Relaxed structures from a DFT study of Ir(C2H4)(acac) adsorbed on Ir(111)

They can include metastable forms and reference structures, such as a clean host or a free molecule. Learned potentials proposed many of the starting structures, and made any amorphous part.

A slab (C7H11Ir151O2), relaxed in rev-vdW-DF2 with the first 100 atoms held:
171
Lattice="13.643 0 0 -6.8215 11.8152 0 0 0 30" pbc="T T F"
Ir 1.364 0.788 6
Ir 4.093 0.788 6
Ir 6.821 0.788 6
Ir 9.55 0.788 6
Ir 12.279 0.788 6
Ir 0 3.151 6
Ir 2.729 3.151 6
Ir 5.457 3.151 6
Ir 8.186 3.151 6
Ir 10.914 3.151 6
Ir -1.364 5.514 6
Ir 1.364 5.514 6
Ir 4.093 5.514 6
Ir 6.822 5.514 6
Ir 9.55 5.514 6
Ir -2.729 7.877 6
Ir 0 7.877 6
Ir 2.729 7.877 6
Ir 5.457 7.877 6
Ir 8.186 7.877 6
Ir -4.093 10.24 6
Ir -1.364 10.24 6
Ir 1.364 10.24 6
Ir 4.093 10.24 6
Ir 6.822 10.24 6
Ir 0 0 8.228
Ir 2.729 0 8.228
Ir 5.457 0 8.228
Ir 8.186 0 8.228
Ir 10.914 0 8.228
Ir -1.364 2.363 8.228
Ir 1.364 2.363 8.228
Ir 4.093 2.363 8.228
Ir 6.822 2.363 8.228
Ir 9.55 2.363 8.228
Ir -2.729 4.726 8.228
Ir 0 4.726 8.228
Ir 2.729 4.726 8.228
Ir 5.457 4.726 8.228
Ir 8.186 4.726 8.228
Ir -4.093 7.089 8.228
Ir -1.364 7.089 8.228
Ir 1.364 7.089 8.228
Ir 4.093 7.089 8.228
Ir 6.821 7.089 8.228
Ir -5.457 9.452 8.228
Ir -2.729 9.452 8.228
Ir 0 9.452 8.228
Ir 2.729 9.452 8.228
Ir 5.457 9.452 8.228
Ir 0 1.575 10.456
Ir 2.729 1.575 10.456
Ir 5.457 1.575 10.456
Ir 8.186 1.575 10.456
Ir 10.914 1.575 10.456
Ir -1.364 3.938 10.456
Ir 1.364 3.938 10.456
Ir 4.093 3.938 10.456
Ir 6.822 3.938 10.456
Ir 9.55 3.938 10.456
Ir -2.729 6.301 10.456
Ir 0 6.301 10.456
Ir 2.729 6.301 10.456
Ir 5.457 6.301 10.456
Ir 8.186 6.301 10.456
Ir -4.093 8.665 10.456
Ir -1.364 8.665 10.456
Ir 1.364 8.665 10.456
Ir 4.093 8.665 10.456
Ir 6.821 8.665 10.456
Ir -5.457 11.027 10.456
Ir -2.729 11.027 10.456
Ir 0 11.027 10.456
Ir 2.729 11.027 10.456
Ir 5.457 11.027 10.456
Ir 1.364 0.788 12.684
Ir 4.093 0.788 12.684
Ir 6.821 0.788 12.684
Ir 9.55 0.788 12.684
Ir 12.279 0.788 12.684
Ir 0 3.151 12.684
Ir 2.729 3.151 12.684
Ir 5.457 3.151 12.684
Ir 8.186 3.151 12.684
Ir 10.914 3.151 12.684
Ir -1.364 5.514 12.684
Ir 1.364 5.514 12.684
Ir 4.093 5.514 12.684
Ir 6.822 5.514 12.684
Ir 9.55 5.514 12.684
Ir -2.729 7.877 12.684
Ir 0 7.877 12.684
Ir 2.729 7.877 12.684
Ir 5.457 7.877 12.684
Ir 8.186 7.877 12.684
Ir -4.093 10.24 12.684
Ir -1.364 10.24 12.684
Ir 1.364 10.24 12.684
Ir 4.093 10.24 12.684
Ir 6.822 10.24 12.684
Ir 2.731 0 14.897
Ir 8.183 0.007 14.931
Ir 10.914 -0.001 14.892
Ir -1.365 2.363 14.901
Ir 1.364 2.364 14.895
Ir 4.096 2.361 14.896
Ir 6.841 2.361 14.943
Ir 9.538 2.35 14.914
Ir 0 4.726 14.898
Ir 2.729 4.726 14.898
Ir 5.468 4.72 14.913
Ir 8.191 4.719 14.907
Ir 10.907 4.728 14.907
Ir -1.367 7.087 14.898
Ir 1.361 7.091 14.896
Ir 4.099 7.085 14.898
Ir 6.831 7.078 14.909
Ir 9.549 7.078 14.908
Ir 5.459 9.449 14.898
Ir -5.455 9.45 14.9
Ir -2.726 9.454 14.903
Ir 0.003 9.466 14.929
Ir 2.728 9.453 14.901
Ir -6.821 11.814 14.896
Ir -1.353 11.812 14.918
Ir 0.007 1.57 17.084
Ir 2.715 1.574 17.086
Ir 5.413 1.589 17.071
Ir 10.929 1.571 17.076
Ir -1.35 3.944 17.084
Ir 1.366 3.936 17.084
Ir 4.076 3.946 17.083
Ir 6.755 3.916 17.123
Ir 9.639 3.898 17.107
Ir -2.713 6.302 17.094
Ir 0.001 6.303 17.087
Ir 2.716 6.302 17.085
Ir 5.433 6.313 17.08
Ir 1.376 8.646 17.08
Ir -4.092 8.669 17.089
Ir -1.378 8.65 17.083
Ir 4.089 8.668 17.087
Ir 6.815 8.671 17.087
Ir -5.46 11.037 17.084
Ir -2.75 11.028 17.081
Ir -0.013 11.013 17.145
Ir 2.764 11.005 17.078
Ir 5.466 11.026 17.081
Ir 8.202 1.55 17.227
Ir 8.167 6.413 17.168
Ir 8.195 4.795 19.044
O 0.07 11.072 19.244
C 7.915 1.437 19.385
H 7.024 2.1 19.463
C 7.461 0.13 19.933
H 10.245 0.268 20.144
C 9.049 2.08 20.069
H 5.682 5.237 20.075
H 11.157 1.804 20.219
O 9.084 3.326 20.286
C 10.239 1.292 20.541
C 6.634 4.966 20.538
H 7.455 6.987 20.495
C 7.629 5.945 20.772
H 6.606 4.058 21.148
C 0.723 11.66 21.405
H 10.248 1.265 21.643
H 8.38 5.783 21.552
H 1.664 11.125 21.614
H -0.104 11.001 21.698
H 7.537 0.766 22.002

A slab (C7H11Ir151O2), relaxed in rev-vdW-DF2 with the first 100 atoms held:
171
Lattice="13.643 0 0 -6.8215 11.8152 0 0 0 30" pbc="T T F"
Ir 1.364 0.788 6
Ir 4.093 0.788 6
Ir 6.821 0.788 6
Ir 9.55 0.788 6
Ir 12.279 0.788 6
Ir 0 3.151 6
Ir 2.729 3.151 6
Ir 5.457 3.151 6
Ir 8.186 3.151 6
Ir 10.914 3.151 6
Ir -1.364 5.514 6
Ir 1.364 5.514 6
Ir 4.093 5.514 6
Ir 6.822 5.514 6
Ir 9.55 5.514 6
Ir -2.729 7.877 6
Ir 0 7.877 6
Ir 2.729 7.877 6
Ir 5.457 7.877 6
Ir 8.186 7.877 6
Ir -4.093 10.24 6
Ir -1.364 10.24 6
Ir 1.364 10.24 6
Ir 4.093 10.24 6
Ir 6.822 10.24 6
Ir 0 0 8.228
Ir 2.729 0 8.228
Ir 5.457 0 8.228
Ir 8.186 0 8.228
Ir 10.914 0 8.228
Ir -1.364 2.363 8.228
Ir 1.364 2.363 8.228
Ir 4.093 2.363 8.228
Ir 6.822 2.363 8.228
Ir 9.55 2.363 8.228
Ir -2.729 4.726 8.228
Ir 0 4.726 8.228
Ir 2.729 4.726 8.228
Ir 5.457 4.726 8.228
Ir 8.186 4.726 8.228
Ir -4.093 7.089 8.228
Ir -1.364 7.089 8.228
Ir 1.364 7.089 8.228
Ir 4.093 7.089 8.228
Ir 6.821 7.089 8.228
Ir -5.457 9.452 8.228
Ir -2.729 9.452 8.228
Ir 0 9.452 8.228
Ir 2.729 9.452 8.228
Ir 5.457 9.452 8.228
Ir 0 1.575 10.456
Ir 2.729 1.575 10.456
Ir 5.457 1.575 10.456
Ir 8.186 1.575 10.456
Ir 10.914 1.575 10.456
Ir -1.364 3.938 10.456
Ir 1.364 3.938 10.456
Ir 4.093 3.938 10.456
Ir 6.822 3.938 10.456
Ir 9.55 3.938 10.456
Ir -2.729 6.301 10.456
Ir 0 6.301 10.456
Ir 2.729 6.301 10.456
Ir 5.457 6.301 10.456
Ir 8.186 6.301 10.456
Ir -4.093 8.665 10.456
Ir -1.364 8.665 10.456
Ir 1.364 8.665 10.456
Ir 4.093 8.665 10.456
Ir 6.821 8.665 10.456
Ir -5.457 11.027 10.456
Ir -2.729 11.027 10.456
Ir 0 11.027 10.456
Ir 2.729 11.027 10.456
Ir 5.457 11.027 10.456
Ir 1.364 0.788 12.684
Ir 4.093 0.788 12.684
Ir 6.821 0.788 12.684
Ir 9.55 0.788 12.684
Ir 12.279 0.788 12.684
Ir 0 3.151 12.684
Ir 2.729 3.151 12.684
Ir 5.457 3.151 12.684
Ir 8.186 3.151 12.684
Ir 10.914 3.151 12.684
Ir -1.364 5.514 12.684
Ir 1.364 5.514 12.684
Ir 4.093 5.514 12.684
Ir 6.822 5.514 12.684
Ir 9.55 5.514 12.684
Ir -2.729 7.877 12.684
Ir 0 7.877 12.684
Ir 2.729 7.877 12.684
Ir 5.457 7.877 12.684
Ir 8.186 7.877 12.684
Ir -4.093 10.24 12.684
Ir -1.364 10.24 12.684
Ir 1.364 10.24 12.684
Ir 4.093 10.24 12.684
Ir 6.822 10.24 12.684
Ir -0.001 0.004 14.901
Ir 2.731 0.001 14.898
Ir 5.461 -0.001 14.899
Ir 8.195 0.004 14.905
Ir 10.911 0 14.902
Ir -1.371 2.374 14.938
Ir 1.361 2.368 14.897
Ir 4.097 2.365 14.9
Ir 6.833 2.359 14.909
Ir 9.554 2.359 14.89
Ir -0.014 4.72 14.92
Ir 2.728 4.729 14.897
Ir 5.465 4.724 14.897
Ir 8.199 4.719 14.915
Ir -4.079 7.081 14.931
Ir -1.371 7.077 14.918
Ir 1.364 7.088 14.894
Ir 4.097 7.091 14.897
Ir 6.828 7.09 14.897
Ir -2.725 9.449 14.901
Ir -5.456 9.451 14.896
Ir 0.002 9.45 14.898
Ir 2.731 9.456 14.895
Ir 5.46 9.454 14.899
Ir 10.91 4.715 14.961
Ir 10.958 1.536 17.123
Ir 0.019 1.564 17.077
Ir 2.737 1.575 17.084
Ir 5.45 1.573 17.081
Ir 8.143 1.556 17.136
Ir 1.394 3.939 17.078
Ir 4.089 3.942 17.086
Ir 6.788 3.955 17.077
Ir 9.517 3.952 17.141
Ir -2.727 6.325 17.145
Ir 0.043 6.337 17.069
Ir 2.738 6.308 17.081
Ir 5.453 6.311 17.085
Ir 8.161 6.306 17.078
Ir -4.101 8.694 17.081
Ir -1.352 8.688 17.082
Ir 1.372 8.67 17.087
Ir 4.096 8.666 17.085
Ir 6.825 8.665 17.086
Ir -5.452 11.028 17.086
Ir -2.733 11.028 17.087
Ir -0.001 11.031 17.084
Ir 2.73 11.003 17.084
Ir 5.456 11.027 17.082
Ir -1.329 3.947 17.224
Ir 9.54 2.416 19.131
O -2.774 6.21 19.239
C -1.273 4.323 19.358
H -0.291 4.835 19.465
H 6.889 2.582 19.858
H 0.901 2.778 19.904
C -2.264 5.29 19.915
C -1.239 3.012 20.015
O 11.347 2.36 20.25
C 7.75 2.053 20.272
H 7.612 0.971 20.367
H 0.013 1.349 20.548
C 0.052 2.445 20.519
C 8.685 2.736 21.084
H 8.556 3.804 21.277
C -2.508 5.333 21.393
H 0.211 2.818 21.547
H -3.346 6.002 21.621
H 9.272 2.189 21.827
H 10.951 4.331 21.799
H -1.599 5.727 21.88

A slab (C7H11Ir151O2), relaxed in rev-vdW-DF2 with the first 100 atoms held:
171
Lattice="13.643 0 0 -6.8215 11.8152 0 0 0 30" pbc="T T F"
Ir 1.364 0.788 6
Ir 4.093 0.788 6
Ir 6.821 0.788 6
Ir 9.55 0.788 6
Ir 12.279 0.788 6
Ir 0 3.151 6
Ir 2.729 3.151 6
Ir 5.457 3.151 6
Ir 8.186 3.151 6
Ir 10.914 3.151 6
Ir -1.364 5.514 6
Ir 1.364 5.514 6
Ir 4.093 5.514 6
Ir 6.822 5.514 6
Ir 9.55 5.514 6
Ir -2.729 7.877 6
Ir 0 7.877 6
Ir 2.729 7.877 6
Ir 5.457 7.877 6
Ir 8.186 7.877 6
Ir -4.093 10.24 6
Ir -1.364 10.24 6
Ir 1.364 10.24 6
Ir 4.093 10.24 6
Ir 6.822 10.24 6
Ir 0 0 8.228
Ir 2.729 0 8.228
Ir 5.457 0 8.228
Ir 8.186 0 8.228
Ir 10.914 0 8.228
Ir -1.364 2.363 8.228
Ir 1.364 2.363 8.228
Ir 4.093 2.363 8.228
Ir 6.822 2.363 8.228
Ir 9.55 2.363 8.228
Ir -2.729 4.726 8.228
Ir 0 4.726 8.228
Ir 2.729 4.726 8.228
Ir 5.457 4.726 8.228
Ir 8.186 4.726 8.228
Ir -4.093 7.089 8.228
Ir -1.364 7.089 8.228
Ir 1.364 7.089 8.228
Ir 4.093 7.089 8.228
Ir 6.821 7.089 8.228
Ir -5.457 9.452 8.228
Ir -2.729 9.452 8.228
Ir 0 9.452 8.228
Ir 2.729 9.452 8.228
Ir 5.457 9.452 8.228
Ir 0 1.575 10.456
Ir 2.729 1.575 10.456
Ir 5.457 1.575 10.456
Ir 8.186 1.575 10.456
Ir 10.914 1.575 10.456
Ir -1.364 3.938 10.456
Ir 1.364 3.938 10.456
Ir 4.093 3.938 10.456
Ir 6.822 3.938 10.456
Ir 9.55 3.938 10.456
Ir -2.729 6.301 10.456
Ir 0 6.301 10.456
Ir 2.729 6.301 10.456
Ir 5.457 6.301 10.456
Ir 8.186 6.301 10.456
Ir -4.093 8.665 10.456
Ir -1.364 8.665 10.456
Ir 1.364 8.665 10.456
Ir 4.093 8.665 10.456
Ir 6.821 8.665 10.456
Ir -5.457 11.027 10.456
Ir -2.729 11.027 10.456
Ir 0 11.027 10.456
Ir 2.729 11.027 10.456
Ir 5.457 11.027 10.456
Ir 1.364 0.788 12.684
Ir 4.093 0.788 12.684
Ir 6.821 0.788 12.684
Ir 9.55 0.788 12.684
Ir 12.279 0.788 12.684
Ir 0 3.151 12.684
Ir 2.729 3.151 12.684
Ir 5.457 3.151 12.684
Ir 8.186 3.151 12.684
Ir 10.914 3.151 12.684
Ir -1.364 5.514 12.684
Ir 1.364 5.514 12.684
Ir 4.093 5.514 12.684
Ir 6.822 5.514 12.684
Ir 9.55 5.514 12.684
Ir -2.729 7.877 12.684
Ir 0 7.877 12.684
Ir 2.729 7.877 12.684
Ir 5.457 7.877 12.684
Ir 8.186 7.877 12.684
Ir -4.093 10.24 12.684
Ir -1.364 10.24 12.684
Ir 1.364 10.24 12.684
Ir 4.093 10.24 12.684
Ir 6.822 10.24 12.684
Ir 0.009 0.007 14.926
Ir 2.738 0.001 14.893
Ir 5.444 0.005 14.936
Ir 8.179 0.004 14.906
Ir 10.921 0.005 14.898
Ir -1.341 2.352 14.934
Ir 1.351 2.359 14.919
Ir 4.112 2.357 14.906
Ir 6.805 2.351 14.919
Ir 9.55 2.363 14.91
Ir -2.726 4.72 14.9
Ir 0.001 4.726 14.892
Ir 2.734 4.727 14.901
Ir 5.465 4.721 14.896
Ir 8.191 4.718 14.905
Ir -4.086 7.087 14.897
Ir -1.361 7.088 14.902
Ir 1.367 7.091 14.897
Ir 4.099 7.089 14.896
Ir 6.827 7.087 14.896
Ir -5.45 9.453 14.895
Ir -2.73 9.452 14.897
Ir -0.001 9.454 14.906
Ir 2.731 9.456 14.896
Ir 5.463 9.453 14.902
Ir 2.724 1.688 17.029
Ir 8.188 1.572 17.083
Ir 10.901 1.569 17.09
Ir 9.559 3.942 17.088
Ir -1.368 3.956 17.087
Ir 1.364 3.967 17.064
Ir 4.123 3.978 17.081
Ir 6.82 3.951 17.081
Ir -2.722 6.291 17.086
Ir 0.002 6.307 17.087
Ir 2.732 6.314 17.086
Ir 5.465 6.313 17.084
Ir 8.185 6.298 17.087
Ir -4.091 8.65 17.079
Ir -1.369 8.667 17.081
Ir 1.372 8.662 17.085
Ir 4.093 8.663 17.084
Ir 6.832 8.661 17.082
Ir -5.454 10.989 17.071
Ir 0.034 11.023 17.092
Ir 2.738 11.025 17.087
Ir 5.447 11.018 17.082
Ir -2.667 10.96 17.181
Ir 0.033 1.567 17.254
Ir 5.42 1.558 17.454
Ir 3.424 0.556 19.092
C 0.265 1.45 19.509
C 5.959 1.824 19.522
H 7.001 1.476 19.606
H 5.91 2.905 19.715
H -0.772 1.699 19.766
H 5.408 11.18 19.929
C 0.606 0.1 19.972
C 1.203 2.478 20.016
H -0.297 4.037 19.99
O -5.031 11.464 20.061
O 2.432 2.283 20.168
C 4.992 1.043 20.34
C 0.62 3.765 20.53
H 1.357 4.574 20.457
H 6.638 9.986 20.483
C 6.336 11.04 20.506
H 5.361 0.046 20.638
H 4.562 1.595 21.189
H 0.365 3.62 21.595
H 6.131 11.333 21.551

A slab (C7H11Ir151O2), relaxed in rev-vdW-DF2 with the first 100 atoms held:
171
Lattice="13.643 0 0 -6.8215 11.8152 0 0 0 30" pbc="T T F"
Ir 1.364 0.788 6
Ir 4.093 0.788 6
Ir 6.821 0.788 6
Ir 9.55 0.788 6
Ir 12.279 0.788 6
Ir 0 3.151 6
Ir 2.729 3.151 6
Ir 5.457 3.151 6
Ir 8.186 3.151 6
Ir 10.914 3.151 6
Ir -1.364 5.514 6
Ir 1.364 5.514 6
Ir 4.093 5.514 6
Ir 6.822 5.514 6
Ir 9.55 5.514 6
Ir -2.729 7.877 6
Ir 0 7.877 6
Ir 2.729 7.877 6
Ir 5.457 7.877 6
Ir 8.186 7.877 6
Ir -4.093 10.24 6
Ir -1.364 10.24 6
Ir 1.364 10.24 6
Ir 4.093 10.24 6
Ir 6.822 10.24 6
Ir 0 0 8.228
Ir 2.729 0 8.228
Ir 5.457 0 8.228
Ir 8.186 0 8.228
Ir 10.914 0 8.228
Ir -1.364 2.363 8.228
Ir 1.364 2.363 8.228
Ir 4.093 2.363 8.228
Ir 6.822 2.363 8.228
Ir 9.55 2.363 8.228
Ir -2.729 4.726 8.228
Ir 0 4.726 8.228
Ir 2.729 4.726 8.228
Ir 5.457 4.726 8.228
Ir 8.186 4.726 8.228
Ir -4.093 7.089 8.228
Ir -1.364 7.089 8.228
Ir 1.364 7.089 8.228
Ir 4.093 7.089 8.228
Ir 6.821 7.089 8.228
Ir -5.457 9.452 8.228
Ir -2.729 9.452 8.228
Ir 0 9.452 8.228
Ir 2.729 9.452 8.228
Ir 5.457 9.452 8.228
Ir 0 1.575 10.456
Ir 2.729 1.575 10.456
Ir 5.457 1.575 10.456
Ir 8.186 1.575 10.456
Ir 10.914 1.575 10.456
Ir -1.364 3.938 10.456
Ir 1.364 3.938 10.456
Ir 4.093 3.938 10.456
Ir 6.822 3.938 10.456
Ir 9.55 3.938 10.456
Ir -2.729 6.301 10.456
Ir 0 6.301 10.456
Ir 2.729 6.301 10.456
Ir 5.457 6.301 10.456
Ir 8.186 6.301 10.456
Ir -4.093 8.665 10.456
Ir -1.364 8.665 10.456
Ir 1.364 8.665 10.456
Ir 4.093 8.665 10.456
Ir 6.821 8.665 10.456
Ir -5.457 11.027 10.456
Ir -2.729 11.027 10.456
Ir 0 11.027 10.456
Ir 2.729 11.027 10.456
Ir 5.457 11.027 10.456
Ir 1.364 0.788 12.684
Ir 4.093 0.788 12.684
Ir 6.821 0.788 12.684
Ir 9.55 0.788 12.684
Ir 12.279 0.788 12.684
Ir 0 3.151 12.684
Ir 2.729 3.151 12.684
Ir 5.457 3.151 12.684
Ir 8.186 3.151 12.684
Ir 10.914 3.151 12.684
Ir -1.364 5.514 12.684
Ir 1.364 5.514 12.684
Ir 4.093 5.514 12.684
Ir 6.822 5.514 12.684
Ir 9.55 5.514 12.684
Ir -2.729 7.877 12.684
Ir 0 7.877 12.684
Ir 2.729 7.877 12.684
Ir 5.457 7.877 12.684
Ir 8.186 7.877 12.684
Ir -4.093 10.24 12.684
Ir -1.364 10.24 12.684
Ir 1.364 10.24 12.684
Ir 4.093 10.24 12.684
Ir 6.822 10.24 12.684
Ir 8.187 0.019 14.911
Ir 10.915 0.017 14.917
Ir -1.366 2.37 14.891
Ir 1.367 2.363 14.898
Ir 4.094 2.363 14.896
Ir 6.827 2.38 14.922
Ir 9.55 2.374 14.929
Ir -0.002 4.726 14.897
Ir 2.731 4.729 14.89
Ir 5.471 4.721 14.916
Ir 10.904 4.718 14.911
Ir -1.367 7.089 14.901
Ir 1.37 7.094 14.89
Ir 4.098 7.091 14.894
Ir 6.837 7.079 14.916
Ir 9.541 7.074 14.915
Ir -2.729 9.445 14.9
Ir 5.458 9.45 14.903
Ir 8.186 9.443 14.898
Ir 0.003 9.455 14.895
Ir 2.732 9.468 14.909
Ir -6.819 11.812 14.898
Ir -4.093 11.812 14.898
Ir -1.363 11.813 14.89
Ir 8.197 4.719 14.96
Ir 8.09 1.511 17.122
Ir 11.015 1.531 17.128
Ir 0.007 1.577 17.077
Ir 2.728 1.57 17.083
Ir 5.435 1.555 17.072
Ir -1.328 3.935 17.07
Ir 1.371 3.944 17.085
Ir 4.052 3.934 17.07
Ir 6.785 3.927 17.14
Ir -2.69 6.332 17.065
Ir 0.016 6.311 17.078
Ir 2.728 6.301 17.078
Ir 5.428 6.338 17.064
Ir -4.094 8.681 17.085
Ir -1.353 8.672 17.083
Ir 1.361 8.662 17.084
Ir 4.088 8.664 17.086
Ir 6.826 8.673 17.086
Ir -5.448 11.024 17.083
Ir -2.74 11.022 17.085
Ir -0.015 11.004 17.086
Ir 2.732 11.031 17.1
Ir 5.47 11.007 17.091
Ir 8.18 6.292 17.216
Ir 9.599 3.995 17.282
Ir 9.454 2.001 19.091
O 6.523 4.194 19.22
C 9.487 4.681 19.349
C 8.35 5.736 19.285
H -2.609 6.248 19.384
H -2.035 4.612 19.845
C 7.094 5.162 19.787
C -2.884 5.307 19.909
H 8.625 6.637 19.855
H 3.539 11.396 20.051
O 9.181 3.581 20.178
H 7.937 0.172 20.454
C 10.086 0.522 20.531
C 8.732 0.851 20.771
H 6.269 6.759 20.907
H -3.059 5.567 20.97
C 6.486 5.686 21.045
H 10.881 0.984 21.127
H 5.563 5.149 21.289
H 8.471 1.558 21.563
H 7.21 5.607 21.871
